Relaxed structures: FeCo4Ga3

One point defect at a time was put into FeCo4Ga3: Fe vacancy; Co vacancy (14-fold site); Ga vacancy (8-fold site). The perfect cell has 32 atoms. Its lattice was held, and the atoms relaxed.

A neutral Fe vacancy in FeCo4Ga3 (R-3m), 32-atom cell, spin-polarized, relaxed in PBEsol:
{"group": "R-3m", "cell": {"a": 7.988, "c": 19.672}, "sites": [["Co", "6c", 0, 0, 0.1259], ["Co", "6c", 0, 0, 0.3754], ["Co", "18h", 0.0017, 0.5008, 0.3752], ["Co", "18h", 0.002, 0.501, 0.1249], ["Fe", "9e", 0, 0.5, 0], ["Ga", "3b", 0, 0, 0.5], ["Ga", "6c", 0, 0, 0.2525], ["Ga", "9d", 0, 0.5, 0.5], ["Ga", "18h", 0.0049, 0.5025, 0.7463]]}

A neutral Fe vacancy in FeCo4Ga3 (R-3m), 32-atom cell, spin-polarized, relaxed in r2SCAN (doubtful):
{"group": "R-3m", "cell": {"a": 8.039, "c": 19.848}, "sites": [["Co", "6c", 0, 0, 0.1253], ["Co", "6c", 0, 0, 0.3746], ["Co", "18h", 0.0003, 0.5002, 0.3746], ["Co", "18h", 0.0018, 0.5009, 0.1249], ["Fe", "9e", 0, 0.5, 0], ["Ga", "3b", 0, 0, 0.5], ["Ga", "6c", 0, 0, 0.2524], ["Ga", "9d", 0, 0.5, 0.5], ["Ga", "18h", 0.0017, 0.5008, 0.7467]]}

A neutral Co vacancy (14-fold site) in FeCo4Ga3 (R-3m), 32-atom cell, spin-polarized, relaxed in PBEsol:
{"group": "R3m", "cell": {"a": 7.988, "c": 19.672}, "sites": [["Co", "3a", 0, 0, 0.3746], ["Co", "3a", 0, 0, 0.6255], ["Co", "3a", 0, 0, 0.8758], ["Co", "9b", 0.0033, 0.5016, 0.3733], ["Co", "9b", 0.1668, 0.3336, 0.4584], ["Co", "9b", 0.1676, 0.3351, 0.9587], ["Co", "9b", 0.1694, 0.3389, 0.2097], ["Fe", "3a", 0, 0, 0.0021], ["Fe", "9b", 0.0011, 0.5005, 0.0004], ["Ga", "3a", 0, 0, 0.2496], ["Ga", "3a", 0, 0, 0.4991], ["Ga", "3a", 0, 0, 0.7482], ["Ga", "9b", 0.0104, 0.5052, 0.7488], ["Ga", "9b", 0.1674, 0.3348, 0.5854], ["Ga", "9b", 0.172, 0.344, 0.8321]]}

A neutral Co vacancy (14-fold site) in FeCo4Ga3 (R-3m), 32-atom cell, spin-polarized, relaxed in r2SCAN (doubtful):
{"group": "R3m", "cell": {"a": 8.039, "c": 19.848}, "sites": [["Co", "3a", 0, 0, 0.1254], ["Co", "3a", 0, 0, 0.3761], ["Co", "3a", 0, 0, 0.8734], ["Co", "9b", 0.002, 0.501, 0.8744], ["Co", "9b", 0.1667, 0.3335, 0.958], ["Co", "9b", 0.1674, 0.3348, 0.4591], ["Co", "9b", 0.1683, 0.3366, 0.7092], ["Fe", "3a", 0, 0, 0.4992], ["Fe", "9b", 0.0008, 0.5004, 0.5002], ["Ga", "3a", 0, 0, 0.2492], ["Ga", "3a", 0, 0, 0.7502], ["Ga", "3a", 0, 0, 0.9986], ["Ga", "9b", 0.0041, 0.502, 0.2486], ["Ga", "9b", 0.1675, 0.3351, 0.0852], ["Ga", "9b", 0.1684, 0.3368, 0.3331]]}

A neutral Ga vacancy (8-fold site) in FeCo4Ga3 (R-3m), 32-atom cell, spin-polarized, relaxed in PBEsol:
{"group": "R-3m", "cell": {"a": 7.988, "c": 19.672}, "sites": [["Co", "6c", 0, 0, 0.1256], ["Co", "6c", 0, 0, 0.3761], ["Co", "18h", 0.0015, 0.5007, 0.3753], ["Co", "18h", 0.0022, 0.5011, 0.1258], ["Fe", "3b", 0, 0, 0.5], ["Fe", "9d", 0, 0.5, 0.5], ["Ga", "6c", 0, 0, 0.2476], ["Ga", "9e", 0, 0.5, 0], ["Ga", "18h", 0.0077, 0.5039, 0.7503]]}

A neutral Ga vacancy (8-fold site) in FeCo4Ga3 (R-3m), 32-atom cell, spin-polarized, relaxed in r2SCAN (doubtful):
{"group": "R-3m", "cell": {"a": 8.039, "c": 19.848}, "sites": [["Co", "6c", 0, 0, 0.1242], ["Co", "6c", 0, 0, 0.375], ["Co", "18h", 0.0011, 0.5006, 0.875], ["Co", "18h", 0.0016, 0.5008, 0.6259], ["Fe", "3a", 0, 0, 0], ["Fe", "9e", 0, 0.5, 0], ["Ga", "6c", 0, 0, 0.2522], ["Ga", "9d", 0, 0.5, 0.5], ["Ga", "18h", 0.0065, 0.5033, 0.2503]]}
